Relaxed structures: ZnAlPS

In ZnAlPS, one Zn atom in 16 was replaced by B or Ga. All runs used one cell of 64 atoms, in which the atoms and the lattice relaxed.

ZnAlPS (R3m), relaxed in r2SCAN+SOC (our DFT code):
{"group": "R3m", "cell": {"a": 3.846, "c": 18.767}, "sites": [["Al", "3a", 0, 0, 0.5026], ["P", "3a", 0, 0, 0.8761], ["S", "3a", 0, 0, 0.3796], ["Zn", "3a", 0, 0, 0.0003]]}

ZnAlPS (R3m), relaxed in LDA (CP2K):
{"group": "R3m", "cell": {"a": 3.801, "c": 18.519}, "sites": [["Al", "3a", 0, 0, 0.5025], ["P", "3a", 0, 0, 0.8763], ["S", "3a", 0, 0, 0.3789], ["Zn", "3a", 0, 0, 0.0009]]}

B substituting for Zn in ZnAlPS (R3m), 1 in 16, relaxed in r2SCAN (our DFT code):
{"group": "R3m", "cell": {"a": 15.335, "c": 18.64}, "sites": [["Al", "3a", 0, 0, 0.5027], ["Al", "9b", 0, 0.5, 0.503], ["Al", "9b", 0.0812, 0.1624, 0.1674], ["Al", "9b", 0.1652, 0.0826, 0.84], ["Al", "18c", 0.0835, 0.4167, 0.1688], ["B", "3a", 0, 0, 0.0028], ["P", "3a", 0, 0, 0.8928], ["P", "9b", 0.0026, 0.5013, 0.8735], ["P", "9b", 0.0834, 0.1667, 0.5428], ["P", "9b", 0.1669, 0.0834, 0.2095], ["P", "18c", 0.0002, 0.2502, 0.8761], ["S", "3a", 0, 0, 0.3794], ["S", "9b", 0.0001, 0.5, 0.3798], ["S", "9b", 0.0717, 0.1435, 0.0402], ["S", "9b", 0.1649, 0.0825, 0.7157], ["S", "18c", 0.0823, 0.4139, 0.0454], ["Zn", "9b", 0.0828, 0.1656, 0.6675], ["Zn", "9b", 0.1668, 0.3336, 0.3329], ["Zn", "9b", 0.1669, 0.0835, 0.3342], ["Zn", "18c", 0.0871, 0.4185, 0.6666]]}

B substituting for Zn in ZnAlPS (R3m), 1 in 16, relaxed in PBEsol (our DFT code):
{"group": "R3m", "cell": {"a": 15.281, "c": 18.564}, "sites": [["Al", "3a", 0, 0, 0.5026], ["Al", "9b", 0.0812, 0.1623, 0.1673], ["Al", "9b", 0.165, 0.0825, 0.8398], ["Al", "9b", 0.1667, 0.3334, 0.8362], ["Al", "18c", 0.0835, 0.4167, 0.1686], ["B", "3a", 0, 0, 0.003], ["P", "3a", 0, 0, 0.8933], ["P", "9b", 0.0026, 0.5013, 0.8739], ["P", "9b", 0.0834, 0.1667, 0.5432], ["P", "9b", 0.1669, 0.0834, 0.2101], ["P", "18c", 0.0001, 0.2502, 0.8764], ["S", "3a", 0, 0, 0.3788], ["S", "9b", 0.0001, 0.5, 0.3792], ["S", "9b", 0.0715, 0.143, 0.0396], ["S", "9b", 0.1651, 0.0825, 0.7149], ["S", "18c", 0.0822, 0.4136, 0.0447], ["Zn", "9b", 0.0829, 0.1657, 0.6679], ["Zn", "9b", 0.1667, 0.3335, 0.3333], ["Zn", "9b", 0.167, 0.0835, 0.3348], ["Zn", "18c", 0.0876, 0.419, 0.667]]}

B substituting for Zn in ZnAlPS (R3m), 1 in 16, relaxed in r2SCAN+SOC (our DFT code):
{"group": "R3m", "cell": {"a": 15.335, "c": 18.64}, "sites": [["Al", "3a", 0, 0, 0.5027], ["Al", "9b", 0, 0.5, 0.503], ["Al", "9b", 0.0812, 0.1625, 0.1674], ["Al", "9b", 0.1652, 0.0826, 0.84], ["Al", "18c", 0.0835, 0.4167, 0.1688], ["B", "3a", 0, 0, 0.0028], ["P", "3a", 0, 0, 0.8928], ["P", "9b", 0.0026, 0.5013, 0.8735], ["P", "9b", 0.0834, 0.1667, 0.5428], ["P", "9b", 0.1668, 0.0834, 0.2095], ["P", "18c", 0.0002, 0.2502, 0.8761], ["S", "3a", 0, 0, 0.3794], ["S", "9b", 0.0001, 0.5, 0.3798], ["S", "9b", 0.0717, 0.1435, 0.0402], ["S", "9b", 0.1649, 0.0825, 0.7157], ["S", "18c", 0.0824, 0.4139, 0.0454], ["Zn", "9b", 0.0828, 0.1656, 0.6675], ["Zn", "9b", 0.1668, 0.3336, 0.3329], ["Zn", "9b", 0.1669, 0.0835, 0.3342], ["Zn", "18c", 0.0871, 0.4184, 0.6666]]}

B substituting for Zn in ZnAlPS (R3m), 1 in 16, relaxed in HSE06 (our DFT code):
{"group": "R3m", "cell": {"a": 15.375, "c": 18.705}, "sites": [["Al", "3a", 0, 0, 0.5024], ["Al", "9b", 0, 0.5, 0.5026], ["Al", "9b", 0.0813, 0.1627, 0.1668], ["Al", "9b", 0.1643, 0.0822, 0.8402], ["Al", "18c", 0.0834, 0.4164, 0.1686], ["B", "3a", 0, 0, 0.0034], ["P", "3a", 0, 0, 0.8935], ["P", "9b", 0.0027, 0.5013, 0.8733], ["P", "9b", 0.0834, 0.1668, 0.5423], ["P", "9b", 0.1668, 0.0834, 0.2088], ["P", "18c", 0.0002, 0.2501, 0.8756], ["S", "3a", 0, 0, 0.3796], ["S", "9b", 0.0712, 0.1424, 0.0402], ["S", "9b", 0.1648, 0.0824, 0.7163], ["S", "9b", 0.1667, 0.3334, 0.7133], ["S", "18c", 0.0824, 0.4138, 0.0458], ["Zn", "9b", 0.0828, 0.1656, 0.6678], ["Zn", "9b", 0.1668, 0.3336, 0.3333], ["Zn", "9b", 0.167, 0.0835, 0.3342], ["Zn", "18c", 0.0874, 0.419, 0.6668]]}

B substituting for Zn in ZnAlPS (R3m), 1 in 16, relaxed in LDA (CP2K):
{"group": "R3m", "cell": {"a": 15.153, "c": 18.399}, "sites": [["Al", "3a", 0, 0, 0.5027], ["Al", "9b", 0.0812, 0.1624, 0.1675], ["Al", "9b", 0.1652, 0.0826, 0.8398], ["Al", "9b", 0.1667, 0.3334, 0.8361], ["Al", "18c", 0.0835, 0.4167, 0.1686], ["B", "3a", 0, 0, 0.0028], ["P", "3a", 0, 0, 0.8928], ["P", "9b", 0.0025, 0.5012, 0.8739], ["P", "9b", 0.0834, 0.1667, 0.543], ["P", "9b", 0.1669, 0.0835, 0.21], ["P", "18c", 0.0002, 0.2503, 0.8762], ["S", "3a", 0, 0, 0.3787], ["S", "9b", 0.0718, 0.1437, 0.0396], ["S", "9b", 0.1651, 0.0825, 0.7148], ["S", "9b", 0.1667, 0.3333, 0.7123], ["S", "18c", 0.0822, 0.4136, 0.0446], ["Zn", "9b", 0.0829, 0.1659, 0.668], ["Zn", "9b", 0.1668, 0.3336, 0.3336], ["Zn", "9b", 0.167, 0.0835, 0.335], ["Zn", "18c", 0.0877, 0.4193, 0.6672]]}

Ga substituting for Zn in ZnAlPS (R3m), 1 in 16, relaxed in r2SCAN (our DFT code) (doubtful: the k-mesh, or the interpolation on it, may be too coarse):
{"group": "R3m", "cell": {"a": 15.394, "c": 18.759}, "sites": [["Al", "3a", 0, 0, 0.5027], ["Al", "9b", 0.083, 0.1661, 0.1707], ["Al", "9b", 0.1667, 0.3334, 0.8361], ["Al", "9b", 0.1691, 0.0846, 0.8359], ["Al", "18c", 0.0836, 0.4169, 0.1692], ["Ga", "3a", 0, 0, 0.0004], ["P", "3a", 0, 0, 0.8756], ["P", "9b", 0.0001, 0.5001, 0.8756], ["P", "9b", 0.0833, 0.1666, 0.5427], ["P", "9b", 0.1669, 0.0835, 0.2097], ["P", "18c", 0.0001, 0.2504, 0.876], ["S", "3a", 0, 0, 0.3797], ["S", "9b", 0.0003, 0.5002, 0.3798], ["S", "9b", 0.0826, 0.1652, 0.0458], ["S", "9b", 0.1663, 0.0832, 0.7132], ["S", "18c", 0.0833, 0.4165, 0.0462], ["Zn", "9b", 0, 0.5, 0.0001], ["Zn", "9b", 0.0831, 0.1663, 0.6669], ["Zn", "9b", 0.1664, 0.0832, 0.334], ["Zn", "18c", 0.0821, 0.4138, 0.6665]]}

Ga substituting for Zn in ZnAlPS (R3m), 1 in 16, relaxed in PBEsol (our DFT code) (doubtful: the k-mesh, or the interpolation on it, may be too coarse):
{"group": "R3m", "cell": {"a": 15.343, "c": 18.679}, "sites": [["Al", "3a", 0, 0, 0.5026], ["Al", "9b", 0.083, 0.166, 0.1707], ["Al", "9b", 0.1667, 0.3334, 0.836], ["Al", "9b", 0.1694, 0.0847, 0.8357], ["Al", "18c", 0, 0.2497, 0.5024], ["Ga", "3a", 0, 0, 0.0001], ["P", "3a", 0, 0, 0.8752], ["P", "9b", 0.0001, 0.5, 0.876], ["P", "9b", 0.0833, 0.1666, 0.5431], ["P", "9b", 0.167, 0.0835, 0.2102], ["P", "18c", 0.0002, 0.2505, 0.8765], ["S", "3a", 0, 0, 0.379], ["S", "9b", 0.0004, 0.5002, 0.3791], ["S", "9b", 0.0828, 0.1657, 0.0453], ["S", "9b", 0.1664, 0.0832, 0.7125], ["S", "18c", 0.0833, 0.4165, 0.0455], ["Zn", "9b", 0.0001, 0.5, 0.0005], ["Zn", "9b", 0.0832, 0.1663, 0.6673], ["Zn", "9b", 0.1664, 0.0832, 0.3345], ["Zn", "18c", 0.0822, 0.414, 0.667]]}

Ga substituting for Zn in ZnAlPS (R3m), 1 in 16, relaxed in r2SCAN+SOC (our DFT code) (doubtful: the k-mesh, or the interpolation on it, may be too coarse):
{"group": "R3m", "cell": {"a": 15.393, "c": 18.758}, "sites": [["Al", "3a", 0, 0, 0.5027], ["Al", "9b", 0.083, 0.1661, 0.1707], ["Al", "9b", 0.1667, 0.3334, 0.8361], ["Al", "9b", 0.1691, 0.0846, 0.8359], ["Al", "18c", 0.0836, 0.4169, 0.1692], ["Ga", "3a", 0, 0, 0.0004], ["P", "3a", 0, 0, 0.8756], ["P", "9b", 0.0001, 0.5001, 0.8756], ["P", "9b", 0.0833, 0.1666, 0.5427], ["P", "9b", 0.1669, 0.0835, 0.2097], ["P", "18c", 0.0001, 0.2504, 0.876], ["S", "3a", 0, 0, 0.3797], ["S", "9b", 0.0003, 0.5002, 0.3798], ["S", "9b", 0.0826, 0.1652, 0.0458], ["S", "9b", 0.1663, 0.0832, 0.7132], ["S", "18c", 0.0833, 0.4165, 0.0462], ["Zn", "9b", 0, 0.5, 0.0001], ["Zn", "9b", 0.0831, 0.1663, 0.6669], ["Zn", "9b", 0.1664, 0.0832, 0.334], ["Zn", "18c", 0.0821, 0.4138, 0.6665]]}

Ga substituting for Zn in ZnAlPS (R3m), 1 in 16, relaxed in HSE06 (our DFT code):
{"group": "R3m", "cell": {"a": 15.445, "c": 18.831}, "sites": [["Al", "3a", 0, 0, 0.5026], ["Al", "9b", 0.0833, 0.1666, 0.1702], ["Al", "9b", 0.1667, 0.3334, 0.8359], ["Al", "9b", 0.1686, 0.0843, 0.8357], ["Al", "18c", 0, 0.2498, 0.5024], ["Ga", "3a", 0, 0, 0.0014], ["P", "3a", 0, 0, 0.8751], ["P", "9b", 0.0833, 0.1666, 0.5423], ["P", "9b", 0.1667, 0.3334, 0.2087], ["P", "9b", 0.1668, 0.0834, 0.2089], ["P", "18c", 0.0001, 0.2503, 0.8755], ["S", "3a", 0, 0, 0.38], ["S", "9b", 0.0002, 0.5001, 0.3801], ["S", "9b", 0.0837, 0.1673, 0.0463], ["S", "9b", 0.1663, 0.0832, 0.7137], ["S", "18c", 0, 0.2498, 0.3799], ["Zn", "9b", 0.0831, 0.1661, 0.6672], ["Zn", "9b", 0.1666, 0.0833, 0.334], ["Zn", "9b", 0.1667, 0.3334, 0.3339], ["Zn", "18c", 0.0817, 0.4141, 0.6668]]}

Ga substituting for Zn in ZnAlPS (R3m), 1 in 16, relaxed in LDA (CP2K) (doubtful: the k-mesh, or the interpolation on it, may be too coarse):
{"group": "R3m", "cell": {"a": 15.216, "c": 18.512}, "sites": [["Al", "3a", 0, 0, 0.5026], ["Al", "9b", 0.0831, 0.1661, 0.1708], ["Al", "9b", 0.1667, 0.3334, 0.836], ["Al", "9b", 0.1694, 0.0847, 0.8357], ["Al", "18c", 0, 0.2497, 0.5025], ["Ga", "3a", 0, 0, 0.0002], ["P", "3a", 0, 0, 0.8749], ["P", "9b", 0, 0.5, 0.8759], ["P", "9b", 0.0833, 0.1666, 0.543], ["P", "9b", 0.167, 0.0835, 0.21], ["P", "18c", 0.0002, 0.2505, 0.8763], ["S", "3a", 0, 0, 0.3789], ["S", "9b", 0.0003, 0.5002, 0.379], ["S", "9b", 0.0831, 0.1662, 0.0453], ["S", "9b", 0.1664, 0.0832, 0.7123], ["S", "18c", 0.0834, 0.4166, 0.0454], ["Zn", "9b", 0, 0.5, 0.0008], ["Zn", "9b", 0.0832, 0.1664, 0.6675], ["Zn", "9b", 0.1664, 0.0832, 0.3347], ["Zn", "18c", 0.0823, 0.4141, 0.6672]]}
